Relaxed structures: Fm-3m MgO(100) on F-43m LiZnN(100)

5 cells of MgO(100) on 4 of LiZnN(100), with [031] along [01-1]; the film is strained by +3.9% and +3.9% in the plane and −1.8% along its normal. The learned potential PET-MAD placed the film on the substrate, for up to three pairs of terminations. DFT then relaxed up to 6 Å on each side of the interface, with the rest of the substrate held and the rest of the film rigid, and the same atoms of each slab alone.

The interface (36 Li, 45 Mg, 36 N, 45 O and 36 Zn atoms), relaxed in r2SCAN+rVV10:
198
Lattice="0 6.8727 0 -6.8727 0 0 0 0 53.76" pbc="T T F"
Li -2.584 1.721 7.077
Li -2.584 5.157 7.077
Zn -6.837 3.434 7.355
Zn -6.837 6.87 7.355
N -1.731 0.001 7.947
N -1.731 3.438 7.947
N -5.161 0.001 8.113
N -5.161 3.437 8.113
Li -3.397 0.001 9.027
Li -3.397 3.438 9.027
Zn -5.077 1.72 9.098
Zn -5.077 5.156 9.098
Zn -1.603 1.719 9.282
Zn -1.603 5.155 9.282
Li -6.679 0.001 9.598
Li -6.679 3.437 9.598
N -3.39 1.719 10.412
N -3.39 5.155 10.412
N -6.864 1.719 10.555
N -6.864 5.156 10.555
Zn -3.425 0 11.611
Li -5.137 1.718 11.636
Zn -3.425 3.436 11.611
Li -5.137 5.154 11.636
Li -1.724 1.718 11.695
Li -1.724 5.154 11.695
Zn -0.004 0 11.808
Zn -0.004 3.436 11.808
N -5.154 0 12.911
N -1.718 0 12.911
N -5.154 3.436 12.911
N -1.718 3.436 12.911
Li -3.436 0 14.126
Li 0 0 14.126
Zn -5.154 1.718 14.126
Zn -1.718 1.718 14.126
Li -3.436 3.436 14.126
Li 0 3.436 14.126
Zn -5.154 5.154 14.126
Zn -1.718 5.154 14.126
N -3.436 1.718 15.34
N 0 1.718 15.34
N -3.436 5.154 15.34
N 0 5.154 15.34
Zn -3.436 0 16.555
Zn 0 0 16.555
Li -5.154 1.718 16.555
Li -1.718 1.718 16.555
Zn -3.436 3.436 16.555
Zn 0 3.436 16.555
Li -5.154 5.154 16.555
Li -1.718 5.154 16.555
N -5.154 0 17.77
N -1.718 0 17.77
N -5.154 3.436 17.77
N -1.718 3.436 17.77
Li -3.436 0 18.985
Li 0 0 18.985
Zn -5.154 1.718 18.985
Zn -1.718 1.718 18.985
Li -3.436 3.436 18.985
Li 0 3.436 18.985
Zn -5.154 5.154 18.985
Zn -1.718 5.154 18.985
N -3.436 1.718 20.2
N 0 1.718 20.2
N -3.436 5.154 20.2
N 0 5.154 20.2
Zn -3.436 0 21.415
Zn 0 0 21.415
Li -5.154 1.718 21.415
Li -1.718 1.718 21.415
Zn -3.436 3.436 21.415
Zn 0 3.436 21.415
Li -5.154 5.154 21.415
Li -1.718 5.154 21.415
N -5.154 0 22.63
N -1.718 0 22.63
N -5.154 3.436 22.63
N -1.718 3.436 22.63
Zn -1.663 5.142 23.745
Zn -5.131 1.718 23.826
Li -6.864 3.401 23.799
Li -3.455 3.425 23.773
Li -6.866 0.035 23.88
Zn -1.706 1.737 23.915
Zn -5.197 5.144 23.873
Li -3.415 0.011 23.957
N -3.444 1.766 24.943
N -3.387 5.032 25.028
N -0.041 5.195 25.017
N -6.819 1.759 25.097
Zn -3.187 3.366 26.142
Li -1.726 5.562 26.071
Zn -6.758 3.55 26.165
Li -4.908 1.563 26.277
Zn -6.763 0.075 26.388
Li -2.332 1.145 26.427
Zn -4.23 5.941 26.44
N -5.124 0.15 27.616
N -1.456 6.586 27.776
N -2.776 2.718 27.93
N -6.685 3.546 28.083
Zn -0.84 1.788 28.225
Zn -1.705 4.455 28.238
Li -3.323 0.488 28.396
Li -4.774 3.028 28.422
Li -6.278 5.622 28.387
Mg -5.432 0.894 30.215
Mg -2.754 2.454 30.209
Mg -6.716 3.708 30.231
Mg -1.343 6.524 30.188
O -3.398 0.32 30.267
O -0.624 1.647 30.26
O -4.728 3.069 30.293
O -2.036 4.505 30.272
O -6.108 5.776 30.284
Mg -4.072 5.161 30.35
Mg -3.366 0.335 32.318
O -5.442 0.994 32.309
Mg -0.633 1.682 32.311
O -2.681 2.389 32.305
Mg -4.751 3.043 32.327
O -6.816 3.737 32.311
Mg -1.983 4.447 32.324
O -4.061 5.129 32.345
Mg -6.148 5.809 32.323
O -1.318 6.505 32.313
O -3.375 0.322 34.377
Mg -5.44 0.997 34.371
O -0.628 1.688 34.376
Mg -2.685 2.381 34.372
O -4.751 3.059 34.378
Mg -6.812 3.746 34.373
O -1.997 4.439 34.379
Mg -4.063 5.128 34.376
O -6.129 5.81 34.378
Mg -1.317 6.503 34.374
Mg -3.376 0.315 36.432
O -5.438 1.002 36.432
Mg -0.627 1.689 36.432
O -2.689 2.376 36.432
Mg -4.75 3.064 36.432
O -6.812 3.751 36.432
Mg -2.001 4.438 36.432
O -4.063 5.125 36.432
Mg -6.125 5.813 36.432
O -1.314 6.5 36.432
O -3.376 0.315 38.487
Mg -5.438 1.002 38.487
O -0.627 1.689 38.487
Mg -2.689 2.376 38.487
O -4.75 3.064 38.487
Mg -6.812 3.751 38.487
O -2.001 4.438 38.487
Mg -4.063 5.125 38.487
O -6.125 5.813 38.487
Mg -1.314 6.5 38.487
Mg -3.376 0.315 40.541
O -5.438 1.002 40.541
Mg -0.627 1.689 40.541
O -2.689 2.376 40.541
Mg -4.75 3.064 40.541
O -6.812 3.751 40.541
Mg -2.001 4.438 40.541
O -4.063 5.125 40.541
Mg -6.125 5.813 40.541
O -1.314 6.5 40.541
O -3.378 0.314 42.585
Mg -5.442 1.001 42.598
O -0.629 1.688 42.585
Mg -2.693 2.375 42.598
O -4.753 3.063 42.585
Mg -6.817 3.75 42.598
O -2.003 4.437 42.585
Mg -4.068 5.125 42.598
O -6.127 5.812 42.585
Mg -1.319 6.499 42.598
O -5.441 1 44.638
O -2.692 2.375 44.638
O -6.816 3.749 44.638
O -4.067 5.124 44.638
O -1.318 6.499 44.638
Mg -3.377 0.315 44.656
Mg -0.628 1.689 44.656
Mg -4.752 3.064 44.656
Mg -2.002 4.438 44.656
Mg -6.126 5.813 44.656
O -3.379 0.313 46.727
Mg -5.44 1 46.701
O -0.63 1.688 46.727
Mg -2.691 2.375 46.701
O -4.753 3.062 46.727
Mg -6.814 3.749 46.701
O -2.004 4.437 46.727
Mg -4.065 5.124 46.701
O -6.128 5.811 46.727
Mg -1.316 6.498 46.701

The strained slab of Fm-3m MgO(100) alone (45 Mg and 45 O atoms), relaxed in r2SCAN+rVV10:
90
Lattice="0 6.8727 0 -6.8727 0 0 0 0 30.24" pbc="T T F"
O -3.371 0.318 6.869
Mg -5.433 1.005 6.914
O -0.622 1.692 6.869
Mg -2.684 2.38 6.914
O -4.746 3.067 6.869
Mg -6.808 3.754 6.914
O -1.997 4.442 6.869
Mg -4.059 5.129 6.914
O -6.12 5.816 6.869
Mg -1.31 6.503 6.914
Mg -3.371 0.318 8.947
Mg -0.622 1.692 8.947
Mg -4.746 3.067 8.947
Mg -1.997 4.441 8.947
Mg -6.12 5.816 8.947
O -5.433 1.005 8.955
O -2.684 2.38 8.955
O -6.808 3.754 8.955
O -4.059 5.129 8.955
O -1.309 6.503 8.955
O -3.371 0.318 11.008
Mg -5.433 1.005 11.01
O -0.622 1.693 11.008
Mg -2.684 2.38 11.01
O -4.746 3.067 11.008
Mg -6.808 3.754 11.01
O -1.997 4.442 11.008
Mg -4.059 5.129 11.01
O -6.12 5.816 11.008
Mg -1.309 6.503 11.01
Mg -3.371 0.318 13.066
O -5.433 1.005 13.066
Mg -0.622 1.692 13.066
O -2.684 2.38 13.066
Mg -4.746 3.067 13.066
O -6.807 3.754 13.066
Mg -1.997 4.442 13.066
O -4.058 5.129 13.066
Mg -6.12 5.816 13.066
O -1.309 6.503 13.066
O -3.371 0.318 15.12
Mg -5.433 1.005 15.12
O -0.622 1.692 15.12
Mg -2.684 2.38 15.12
O -4.746 3.067 15.12
Mg -6.807 3.754 15.12
O -1.997 4.442 15.12
Mg -4.058 5.129 15.12
O -6.12 5.816 15.12
Mg -1.309 6.503 15.12
Mg -3.371 0.318 17.174
O -5.433 1.005 17.174
Mg -0.622 1.692 17.174
O -2.684 2.38 17.174
Mg -4.746 3.067 17.174
O -6.807 3.754 17.174
Mg -1.997 4.442 17.174
O -4.058 5.129 17.174
Mg -6.12 5.816 17.174
O -1.309 6.503 17.174
O -3.373 0.317 19.218
Mg -5.437 1.004 19.232
O -0.624 1.692 19.218
Mg -2.688 2.379 19.232
O -4.748 3.066 19.218
Mg -6.812 3.753 19.232
O -1.998 4.441 19.218
Mg -4.063 5.128 19.232
O -6.122 5.815 19.218
Mg -1.314 6.503 19.232
Mg -3.372 0.318 21.289
O -5.437 1.004 21.272
Mg -0.623 1.693 21.289
O -2.688 2.378 21.272
Mg -4.747 3.067 21.289
O -6.811 3.753 21.272
Mg -1.998 4.442 21.289
O -4.062 5.128 21.272
Mg -6.121 5.816 21.289
O -1.313 6.502 21.272
Mg -5.435 1.004 23.335
Mg -2.686 2.378 23.335
Mg -6.81 3.753 23.335
Mg -4.061 5.127 23.335
Mg -1.311 6.502 23.335
O -3.374 0.317 23.36
O -0.625 1.691 23.36
O -4.748 3.066 23.36
O -1.999 4.44 23.36
O -6.123 5.815 23.36
